Relaxed structures: Im-3m Na(100) on Pmmn Cu3Sn(001)

4 cells of Na(100) on 3 of Cu3Sn(001), with [001] along [100]; the film is strained by +2.4% and −2.1% in the plane and +0.0% along its normal. The learned potential PET-MAD placed the film on the substrate, for up to three pairs of terminations. DFT then relaxed up to 6 Å on each side of the interface, with the rest of the substrate held and the rest of the film rigid, and the same atoms of each slab alone.

The interface (Cu54Na24Sn18), relaxed in r2SCAN+rVV10:
96
Lattice="4.282 0 0 0 16.3784 0 0 0 38.4" pbc="T T F"
Sn 2.14 0.001 6.78
Sn 2.14 5.46 6.78
Sn 2.14 10.92 6.78
Cu 2.141 2.728 7.183
Cu 2.141 8.188 7.183
Cu 2.141 13.647 7.183
Cu 0.002 1.388 7.704
Cu 0 4.071 7.706
Cu 0.002 6.847 7.704
Cu 0 9.53 7.706
Cu 0.002 12.307 7.704
Cu 0 14.99 7.706
Cu 2.141 1.312 9.227
Cu 2.141 4.147 9.227
Cu 2.141 6.771 9.227
Cu 2.141 9.606 9.227
Cu 2.141 12.231 9.227
Cu 2.141 15.066 9.227
Cu 4.281 0.001 9.848
Cu 4.281 5.46 9.848
Cu 4.281 10.92 9.848
Sn 0.002 2.73 10.082
Sn 0.002 8.189 10.082
Sn 0.002 13.649 10.082
Sn 2.141 0 11.586
Sn 2.141 5.46 11.586
Sn 2.141 10.919 11.586
Cu 2.141 2.73 11.771
Cu 2.141 8.189 11.771
Cu 2.141 13.649 11.771
Cu 0 1.378 12.464
Cu 0 4.081 12.464
Cu 0 6.838 12.464
Cu 0 9.541 12.464
Cu 0 12.297 12.464
Cu 0 15 12.464
Cu 2.141 1.351 13.95
Cu 2.141 4.108 13.95
Cu 2.141 6.811 13.95
Cu 2.141 9.568 13.95
Cu 2.141 12.27 13.95
Cu 2.141 15.027 13.95
Cu 0 5.471 14.609
Cu 0 10.918 14.601
Cu 0 16.368 14.609
Sn 0 2.73 14.784
Sn 0 8.203 14.847
Sn 0 13.635 14.84
Cu 2.141 2.728 16.384
Sn 2.141 5.482 16.357
Sn 2.141 10.914 16.362
Sn 2.141 16.354 16.358
Cu 2.141 8.217 16.542
Cu 2.141 13.618 16.517
Cu 0 1.474 17.168
Cu 0 3.983 17.168
Cu 0 6.932 17.223
Cu 0.001 14.893 17.222
Cu 0.001 9.495 17.301
Cu 0.001 12.337 17.291
Cu 2.142 1.437 18.59
Cu 2.142 4.014 18.588
Cu 2.142 6.827 18.7
Cu 2.141 9.589 18.744
Cu 2.142 12.267 18.715
Cu 2.142 14.995 18.687
Cu 0.001 0.046 19.136
Cu 0.001 5.404 19.142
Cu 0 10.924 19.352
Sn 0 8.082 19.747
Sn 0.001 2.723 19.779
Sn 0.001 13.753 19.761
Na 2.141 0.331 21.197
Na 2.142 5.074 21.204
Na 2.142 12.429 21.547
Na 2.141 9.223 21.613
Na 0.001 2.693 23.082
Na 0 6.957 23.219
Na 0 14.75 23.158
Na 0 10.871 23.856
Na 2.142 0.617 25.318
Na 2.142 4.73 25.337
Na 2.141 8.702 25.572
Na 2.141 13.044 25.558
Na 0.001 2.678 27.589
Na 0.001 6.773 27.589
Na 0.001 10.867 27.589
Na 0.001 14.962 27.589
Na 2.144 0.634 29.643
Na 2.144 4.729 29.643
Na 2.144 8.823 29.643
Na 2.144 12.918 29.643
Na 0.008 2.684 31.796
Na 0.008 6.778 31.796
Na 0.008 10.873 31.796
Na 0.008 14.967 31.796

The strained slab of Im-3m Na(100) alone (Na24), relaxed in r2SCAN+rVV10:
24
Lattice="4.282 0 0 0 16.3784 0 0 0 24" pbc="T T F"
Na 2.156 0.629 6.756
Na 2.155 4.726 6.759
Na 2.137 8.826 6.773
Na 2.144 12.917 6.764
Na 0.004 2.679 8.911
Na 0.003 6.77 8.912
Na 4.278 10.873 8.914
Na 4.279 14.971 8.915
Na 2.138 0.631 10.974
Na 2.138 4.723 10.969
Na 2.137 8.812 10.965
Na 2.138 12.912 10.966
Na 4.279 2.672 13.038
Na 4.279 6.767 13.038
Na 4.279 10.862 13.038
Na 4.279 14.956 13.038
Na 2.141 0.628 15.091
Na 2.141 4.723 15.091
Na 2.141 8.817 15.091
Na 2.141 12.912 15.091
Na 0.004 2.678 17.244
Na 0.004 6.772 17.244
Na 0.004 10.867 17.244
Na 0.004 14.962 17.244
